Relaxed surfaces of BiZnCaAsO6 (Pnma)

Miller indices refer to the conventional cell with roughly a = 12.1 Å, b = 5.5 Å, c = 8.5 Å. A slab's termination, or an adsorbate's site, needn't be the most stable one. Unless it was free, the lattice is the bulk crystal's, which may come from another functional.

A (101) slab (8 As, 8 Bi, 8 Ca, 48 O and 8 Zn atoms), relaxed in r2SCAN with the first 32 atoms held:
80
Lattice="5.4926 0 0 0 14.8043 0 0 0 28.3276" pbc="T T F"
O 0.055 5.852 11.593
O 2.691 5.852 11.593
Zn 1.373 7.393 11.697
O 2.802 12.784 11.922
O 5.437 12.784 11.922
Ca 1.373 14.472 12.604
As 4.119 9.218 12.687
As 4.119 1.943 12.869
O 4.119 3.606 12.86
O 2.767 8.24 13.026
O 5.472 8.24 13.026
Ca 4.119 5.915 13.413
Zn 4.119 12.354 13.406
O 2.767 1.289 13.671
O 5.472 1.289 13.671
O 4.119 10.442 13.863
O 1.373 4.161 14.465
O 0.021 13.313 14.657
O 2.726 13.313 14.657
Zn 1.373 2.248 14.922
Ca 1.373 8.688 14.915
O 0.021 6.362 15.301
O 2.726 6.362 15.301
O 1.373 10.996 15.467
As 1.373 12.659 15.459
As 1.373 5.384 15.641
Ca 4.119 0.13 15.724
O 0.055 1.818 16.406
O 2.691 1.818 16.406
Zn 4.119 7.209 16.631
O 2.802 8.75 16.734
O 5.437 8.75 16.734
O 1.373 14.207 7.409
O 2.762 8.416 7.797
O 5.477 8.416 7.797
Ca 1.373 3.814 8.16
O 0.061 1.707 8.292
O 2.685 1.707 8.292
Zn 1.373 12.648 8.396
As 1.373 7.835 8.485
As 1.373 0.673 8.551
O 1.373 6.124 8.567
Ca 4.119 9.787 8.853
O 0.033 11.714 9.401
O 2.714 11.714 9.401
Zn 4.119 2.309 9.605
O 2.818 3.899 9.832
O 5.421 3.899 9.832
Bi 4.119 5.66 9.906
O 1.373 8.498 10.119
O 1.373 14.702 10.065
Bi 4.119 13.294 10.282
Bi 1.373 11.173 11.084
O 4.119 9.863 11.159
O 4.119 1.256 11.312
Bi 1.373 4.123 11.531
Bi 4.119 10.479 16.796
O 1.373 13.346 17.016
Bi 4.119 3.43 17.243
O 1.373 4.739 17.169
Bi 1.373 1.308 18.046
O 4.119 6.104 18.209
O 4.119 14.704 18.262
Bi 1.373 8.943 18.422
O 0.072 10.703 18.495
O 2.674 10.703 18.495
Zn 1.373 12.293 18.722
O 2.779 2.888 18.927
O 5.46 2.888 18.927
Ca 1.373 4.815 19.475
As 4.119 6.768 19.843
O 4.119 8.478 19.761
As 4.119 13.929 19.776
Zn 4.119 1.955 19.932
O 2.807 12.896 20.036
O 5.432 12.896 20.036
Ca 4.119 10.788 20.168
O 0.016 6.187 20.531
O 2.731 6.187 20.531
O 4.119 0.395 20.919

A (111) slab (12 As, 12 Bi, 12 Ca, 72 O and 12 Zn atoms), relaxed in r2SCAN with the first 50 atoms held:
120
Lattice="10.1108 0 0 2.9838 12.9759 0 0 0 28.9885" pbc="T T F"
O 4.507 9.383 11.82
Bi 6.583 10.25 11.767
Zn 8.292 7.456 11.888
O 4.485 0.992 12.017
Ca 6.073 3.187 12.228
Ca 2.213 1.594 12.45
O 3.802 3.789 12.661
Zn 2.978 10.301 12.79
Bi 4.687 7.508 12.911
O 6.763 8.375 12.858
O 10.266 2.39 13.148
O 11.009 10.125 13.06
Bi 8.655 0.927 13.156
O 8.639 11.335 13.603
O 7.565 4.316 13.69
O 6.579 1.539 13.772
O 8.857 6.8 13.806
O 3.584 11.871 13.807
Zn 5.05 0.208 13.887
Ca 11.129 7.538 13.882
O 3.076 8.596 13.889
O 2.97 0.16 14.205
As 3.304 4.262 14.219
O 2.509 5.723 14.225
As 10.038 10.707 14.332
As 8.359 5.411 14.656
O 2.332 2.982 14.783
O 5.777 10.396 14.764
As 4.982 11.857 14.769
Zn 10.364 2.934 15.102
O 5.211 7.522 15.1
Ca 7.268 8.581 15.106
O 8.834 1.603 15.217
O 4.702 4.247 15.182
O 9.54 9.318 15.183
O 10.833 11.802 15.299
O 9.758 4.783 15.385
O 5.147 0.753 15.84
Bi 6.758 2.216 15.833
O 7.388 5.993 15.928
O 11.634 7.744 16.131
Bi 3.599 8.611 16.077
Zn 5.308 5.817 16.198
O 4.485 12.329 16.328
Ca 3.089 1.548 16.539
Ca 12.324 12.931 16.76
O 0.818 2.15 16.971
Zn 10.105 8.662 17.101
Bi 1.703 5.869 17.222
O 3.779 6.736 17.168
O 7.364 10.8 7.663
O 6.608 5.079 8.322
Ca 5.16 3.384 8.485
Bi 7.433 9.009 8.63
O 4.016 11.691 8.629
Zn 6.006 11.731 8.628
O 3.065 3.797 8.771
Bi 1.497 2.411 9.004
O 11.707 12.906 9.243
O 9.539 3.019 9.439
O 3.656 0.451 9.463
O 11.567 8.531 9.534
O 10.602 5.756 9.641
O 5.565 7.331 9.614
Ca 3.802 8.961 9.739
O 5.892 9.994 9.698
O 6.035 1.73 9.821
Zn 8.139 1.653 9.793
As 6.29 5.818 9.788
As 3.036 12.283 9.875
As 11.297 7.067 10.36
As 5.034 0.471 10.468
O 5.21 4.669 10.516
Zn 3.136 4.671 10.633
O 8.832 12.011 10.583
O 8.249 9.19 10.698
O 0.874 0.463 10.791
Ca 10.332 10.234 10.797
O 2.521 10.941 10.811
O 1.692 3.235 10.927
O 7.603 5.902 10.86
O 2.763 6.623 10.932
Bi 9.698 3.934 11.395
O 8.095 2.401 11.573
O 10.363 7.58 11.708
O 8.034 8.539 17.28
O 7.318 0.741 17.415
Bi 8.699 12.185 17.594
O 5.523 9.496 18.057
O 10.794 10.216 18.128
O 6.594 12.883 18.062
O 4.429 2.68 18.198
O 5.765 5.178 18.177
Ca 8.065 5.885 18.191
O 10.148 6.929 18.291
O 9.565 4.107 18.406
Zn 5.15 11.448 18.356
As 10.379 2.671 18.521
O 3.076 11.45 18.472
As 7.1 9.052 18.629
As 5.25 3.836 19.114
O 9.379 1.412 19.167
Zn 7.274 1.49 19.195
Ca 4.484 7.158 19.25
As 12.107 10.3 19.201
O 2.394 6.125 19.29
O 7.795 10.363 19.348
O 2.722 8.787 19.374
O 5.874 0.124 19.549
O 1.646 2.691 19.526
O 6.83 7.588 19.454
O 6.69 3.212 19.746
Bi 3.806 0.732 19.984
O 5.222 12.322 20.218
Zn 2.281 4.388 20.361
O 4.27 4.427 20.359
Bi 10.964 7.109 20.358
Ca 3.126 12.734 20.503
O 11.789 11.04 20.667
O 11.034 5.318 21.326

A (210) slab (12 As, 12 Bi, 12 Ca, 72 O and 12 Zn atoms), relaxed in r2SCAN with the first 48 atoms held:
120
Lattice="8.4888 0 0 0 16.3641 0 0 0 27.2683" pbc="T T F"
O 1.307 5.053 11.447
O 2.937 13.235 11.447
Zn 2.276 3.276 11.616
Zn 6.213 7.329 11.581
Zn 1.968 11.458 11.616
Zn 6.521 15.511 11.581
O 7.181 5.552 11.75
O 5.552 13.734 11.75
Ca 5.655 3.858 12.143
O 1.058 7.914 12.111
Ca 7.078 12.04 12.143
O 3.187 16.096 12.111
O 4.638 6.342 12.568
O 8.095 14.524 12.568
O 3.851 2.391 12.695
O 0.393 10.573 12.695
O 5.799 0.502 12.809
O 6.934 8.684 12.809
As 4.133 0.745 13.029
As 0.111 8.927 13.029
Bi 0.241 5.18 13.34
Bi 4.003 13.362 13.34
O 1.307 3.283 13.401
O 2.937 11.466 13.401
Bi 8.248 1.738 13.928
O 7.181 3.634 13.868
Bi 4.485 9.92 13.928
O 5.552 11.816 13.868
As 4.356 6.172 14.239
As 8.378 14.354 14.239
O 2.69 6.416 14.46
O 1.554 14.598 14.46
O 4.638 4.526 14.573
O 8.095 12.708 14.573
O 3.851 0.575 14.7
O 0.393 8.757 14.7
Ca 2.834 3.06 15.125
Ca 1.41 11.242 15.125
O 5.302 7.186 15.157
O 7.431 15.368 15.157
O 1.307 1.366 15.518
O 2.937 9.548 15.518
Zn 6.213 3.641 15.652
Zn 1.968 7.771 15.687
Zn 6.521 11.823 15.652
Zn 2.276 15.953 15.687
O 7.181 1.865 15.821
O 5.552 10.047 15.821
O 5.386 0.779 7.699
O 7.348 8.961 7.699
Zn 6.043 2.498 8.03
O 3.763 3.23 7.994
Zn 6.69 10.68 8.03
O 0.481 11.412 7.994
Ca 5.49 7.735 8.302
Ca 7.243 15.917 8.302
O 7.926 1.8 8.508
O 4.808 9.982 8.508
O 3.999 6.076 8.659
O 0.246 14.259 8.659
O 6.043 4.247 8.818
O 6.69 12.429 8.818
As 4.315 4.458 8.958
As 8.418 12.64 8.958
O 1.234 6.993 9.233
O 3.01 15.175 9.233
Bi 4.062 0.576 9.377
Bi 0.182 8.758 9.377
O 7.114 7.278 9.81
O 5.619 15.46 9.81
Bi 8.269 5.366 9.867
Bi 4.465 13.548 9.867
As 8.397 1.733 10.148
As 4.336 9.915 10.148
O 1.561 2.008 10.314
O 2.684 10.19 10.314
O 8.135 0.083 10.529
O 4.598 8.265 10.529
O 3.898 4.262 10.611
O 0.347 12.444 10.611
Ca 2.857 6.691 10.89
Ca 1.387 14.873 10.89
O 7.458 2.731 11.095
O 5.275 10.913 11.095
O 1.031 4.186 16.173
O 3.214 12.368 16.173
Ca 5.632 0.227 16.378
Ca 7.101 8.409 16.378
O 4.591 2.656 16.658
O 0.353 6.834 16.739
O 8.142 10.838 16.658
O 3.891 15.016 16.739
O 6.928 4.91 16.955
O 5.805 13.092 16.955
As 0.091 5.184 17.12
As 4.153 13.366 17.12
Bi 0.22 1.551 17.401
Bi 4.024 9.733 17.401
O 2.87 7.821 17.458
O 1.375 16.004 17.458
Bi 4.426 6.342 17.891
Bi 8.307 14.524 17.891
O 5.479 8.107 18.035
O 7.255 16.289 18.035
As 4.173 2.46 18.31
As 0.071 10.642 18.31
O 2.446 2.67 18.451
O 1.799 10.852 18.451
O 4.49 0.841 18.609
O 8.243 9.023 18.609
O 0.563 5.117 18.761
O 3.681 13.299 18.761
Ca 1.245 7.365 18.966
Ca 2.999 15.547 18.966
Zn 2.446 4.419 19.239
Zn 1.799 12.601 19.239
O 4.726 3.687 19.274
O 8.007 11.869 19.274
O 3.103 6.139 19.569
O 1.141 14.321 19.569

A (100) slab (4 As, 4 Bi, 4 Ca, 24 O and 4 Zn atoms), relaxed in r2SCAN with the first 16 atoms held:
40
Lattice="5.4926 0 0 0 8.4888 0 0 0 28.6539" pbc="T T F"
Ca 4.119 2.834 12
Bi 1.373 0.241 12.373
O 0.021 4.638 12.716
O 2.726 4.638 12.716
Zn 4.119 6.213 12.785
O 4.119 1.058 13.574
As 1.373 4.356 13.712
O 1.373 2.69 14.04
O 4.119 6.934 14.614
As 4.119 0.111 14.942
O 1.373 5.302 15.08
O 2.767 0.393 15.938
O 5.472 0.393 15.938
Zn 1.373 1.968 15.869
Bi 4.119 4.485 16.281
Ca 1.373 7.078 16.654
O 4.119 3.501 7.57
As 4.119 4.292 8.978
O 4.119 5.984 9.113
O 2.785 3.837 10.019
O 5.454 3.837 10.019
Zn 1.373 2.452 10.055
Bi 4.119 8.157 10.156
Ca 1.373 5.519 10.738
O 0.072 1.278 10.996
O 2.674 1.278 10.996
O 2.779 7.178 11.551
O 5.46 7.178 11.551
O 0.033 2.934 17.103
O 2.714 2.934 17.103
O 2.819 5.522 17.658
O 5.42 5.522 17.658
Ca 4.119 1.275 17.916
Bi 1.373 3.913 18.498
Zn 4.119 6.697 18.599
O 0.038 8.082 18.635
O 2.708 8.082 18.635
O 1.373 1.74 19.541
As 1.373 0.047 19.676
O 1.373 7.745 21.084

A (211) slab (12 As, 12 Bi, 12 Ca, 72 O and 12 Zn atoms), relaxed in r2SCAN with the first 48 atoms held:
120
Lattice="10.1108 0 0 -4.1431 15.2372 0 0 0 28.2944" pbc="T T F"
As -2.145 10.428 11.814
O 4.507 6.098 11.957
Bi 6.583 6.944 12.151
O 7.565 0.709 12.317
O 3.706 10.226 12.307
Bi 4.687 3.991 12.473
O 6.763 4.838 12.667
As 3.304 0.508 12.809
O 4.691 12.913 13.014
O -1.811 14.358 12.988
O 8.857 3.059 13.13
Zn 2.978 6.704 13.147
O 2.509 1.907 13.228
Zn 6.22 14.222 13.28
Ca 1.018 3.745 13.413
O 0.899 6.459 13.356
O -2.642 10.44 13.443
O 1.004 11.92 13.371
As 8.359 1.486 13.554
O 4.702 0.221 13.728
O 3.076 4.758 13.718
Bi 2.615 13.326 13.778
Ca 5.197 10.895 14.028
O 9.758 0.677 14.075
O -1.471 7.466 14.219
Ca -1.054 12.486 14.266
Bi 1.528 10.055 14.517
O 5.211 3.386 14.576
O 3.584 7.923 14.566
As -0.073 6.657 14.741
O 7.388 1.685 14.938
Ca 7.268 4.399 14.882
O 3.139 11.461 14.923
O -3.325 12.941 14.851
Zn -2.077 9.159 15.014
Zn 5.308 1.44 15.147
O 5.777 6.237 15.067
O -0.571 5.085 15.164
O 5.954 9.023 15.306
O -0.548 10.468 15.281
As 4.982 7.636 15.485
O 1.524 3.306 15.628
Bi 3.599 4.153 15.822
O 0.722 7.435 15.978
O 0.438 13.155 15.987
Bi 1.703 1.199 16.144
O 3.779 2.046 16.337
As 6.288 12.953 16.48
O 6.768 3.404 7.578
O 7.301 8.628 8.36
Bi 7.272 6.626 8.741
O 0.323 3.235 8.891
As 5.983 3.297 8.995
O 4.884 1.949 9.178
O 1.617 0.5 9.417
O 5.208 4.739 9.445
O 1.436 5.862 9.583
Zn 5.993 9.294 9.579
O 4.073 14.884 9.64
Zn 3.014 1.823 9.702
O 3.998 9.272 9.657
Ca 3.728 6.426 9.868
As 1.059 4.252 9.968
O 5.837 7.342 10.127
Bi 9.82 0.999 10.166
O 7.046 2.858 10.339
Ca 6.236 0.546 10.545
O 1.602 10.317 10.484
O 2.513 3.534 10.554
Ca -1.918 13.891 10.598
O 8.159 6.212 10.751
Bi 4.373 13.019 10.778
O 6.586 10.692 10.869
As 2.985 9.477 10.991
O 3.804 0.385 11.178
Ca 0.133 7.157 11.207
O 6.116 14.29 11.267
Zn 8.161 4.154 11.362
O 0.07 4.445 11.363
O 2.418 7.911 11.434
O -1.309 9.022 11.516
Zn 0.961 11.795 11.451
O 2.282 13.368 11.507
O -1.142 11.836 11.562
O 5.285 11.545 16.733
O 1.861 10.013 16.787
Zn 3.182 11.586 16.843
O 5.453 14.359 16.778
O 5.869 0.233 16.86
O 8.217 3.699 16.932
Zn 0.126 3.989 16.932
O -1.973 9.091 17.028
Ca 8.153 0.987 17.087
O 4.482 7.758 17.117
As 1.158 13.904 17.303
O -2.442 12.689 17.425
O 0.127 1.932 17.543
Bi -0.23 10.362 17.516
O 5.774 4.61 17.74
Ca 2.05 7.598 17.749
Ca 6.061 9.489 17.697
O 2.541 13.064 17.81
O 1.24 5.285 17.956
Bi -1.533 7.145 18.129
O 2.45 0.802 18.168
As 7.227 3.892 18.327
Ca 4.558 1.718 18.427
Zn 5.272 6.32 18.593
O 0.145 14.109 18.638
O 6.85 2.282 18.712
O 0.07 8.497 18.654
Zn -1.85 14.087 18.715
O 3.078 3.405 18.85
O 6.669 7.644 18.877
O 3.403 6.195 19.117
As 2.303 4.846 19.3
O 7.963 4.909 19.403
Bi 1.014 1.518 19.553
O -3.158 14.753 19.934
O 1.518 4.739 20.716

A (011) slab (12 As, 12 Bi, 12 Ca, 72 O and 12 Zn atoms), relaxed in r2SCAN with the first 52 atoms held:
120
Lattice="10.1108 0 0 0 12.1288 0 0 0 29.0217" pbc="T T F"
O 4.702 8.81 11.897
O 9.758 9.383 11.897
O 2.332 7.486 11.974
O 7.388 10.707 11.974
Zn 10.105 1.49 12.121
Zn 5.05 4.574 12.121
Zn 0.253 7.554 12.289
Zn 5.308 10.639 12.289
O 8.026 1.422 12.436
O 2.97 4.643 12.436
O 5.656 2.746 12.514
O 0.6 3.319 12.514
O 8.834 6.351 12.869
O 3.779 11.842 12.869
Bi 6.758 7.143 13.227
Bi 1.703 11.051 13.227
As 7.054 2.417 13.418
As 1.999 3.647 13.418
O 0.092 0.287 13.754
O 5.147 5.778 13.754
O 2.793 2.28 13.933
O 7.849 3.785 13.933
Ca 3.089 6.769 14.124
Ca 8.145 11.424 14.124
O 0.818 7.486 14.315
O 5.873 10.707 14.315
O 6.556 1.422 14.707
O 1.501 4.643 14.707
Ca 4.285 0.705 14.898
Ca 9.34 5.359 14.898
O 4.581 8.344 15.089
O 9.636 9.849 15.089
O 7.282 6.351 15.268
O 2.227 11.842 15.268
As 0.32 8.482 15.603
As 5.375 9.711 15.603
Bi 0.616 1.078 15.795
Bi 5.671 4.986 15.795
O 8.65 0.287 16.153
O 3.595 5.778 16.153
O 1.718 8.81 16.508
O 6.774 9.383 16.508
O 9.459 7.486 16.585
O 4.404 10.707 16.585
Zn 7.121 1.49 16.733
Zn 2.066 4.574 16.733
Zn 7.38 7.554 16.9
Zn 2.324 10.639 16.9
O 5.042 1.422 17.048
O 10.097 4.643 17.048
O 2.672 2.746 17.125
O 7.727 3.319 17.125
O 4.33 2.824 7.691
O 9.386 3.241 7.691
O 0.942 1.057 7.963
O 5.997 5.007 7.963
O 6.386 0.069 8.176
Zn 2.805 1.857 8.18
Zn 7.86 4.207 8.18
O 1.331 5.995 8.176
As 0.227 2.384 8.766
As 5.283 3.68 8.766
Bi 9.998 7.149 8.812
Bi 4.943 11.044 8.812
O 3.253 0.239 9.156
O 8.308 5.825 9.156
O 6.698 2.906 9.318
O 1.643 3.159 9.318
Ca 6.192 6.845 9.525
Ca 1.137 11.348 9.525
O 3.934 7.246 9.814
O 8.989 10.947 9.814
Ca 7.407 0.763 10.055
O 9.467 1.85 10.118
O 4.411 4.214 10.118
Ca 2.351 5.301 10.055
O 7.606 8.523 10.277
O 2.551 9.67 10.277
O 0.25 6.276 10.757
O 5.305 11.917 10.757
As 3.358 8.359 10.945
As 8.414 9.834 10.945
Bi 3.622 1.12 11.262
Bi 8.677 4.944 11.262
O 1.527 0.284 11.498
O 6.582 5.78 11.498
O 5.847 6.349 17.524
O 0.792 11.845 17.524
Bi 3.752 7.184 17.76
Bi 8.808 11.009 17.76
As 4.016 2.294 18.077
As 9.071 3.77 18.077
O 7.124 0.212 18.265
O 2.068 5.852 18.265
O 9.879 2.458 18.745
O 4.823 3.606 18.745
O 8.018 7.915 18.904
O 2.963 10.278 18.904
Ca 10.078 6.828 18.966
Ca 5.023 11.366 18.966
O 3.44 1.182 19.208
O 8.496 4.882 19.208
Ca 1.182 0.78 19.496
Ca 6.237 5.284 19.496
O 0.676 8.97 19.704
O 5.731 9.223 19.704
O 4.121 6.304 19.866
O 9.177 11.89 19.866
Bi 7.486 1.085 20.21
Bi 2.431 4.98 20.21
As 7.147 8.449 20.256
As 2.091 9.745 20.256
O 0.987 6.133 20.846
Zn 4.569 7.921 20.842
Zn 9.625 10.272 20.842
O 6.043 12.06 20.846
O 6.432 7.122 21.058
O 1.377 11.072 21.058
O 3.044 8.888 21.331
O 8.099 9.305 21.331
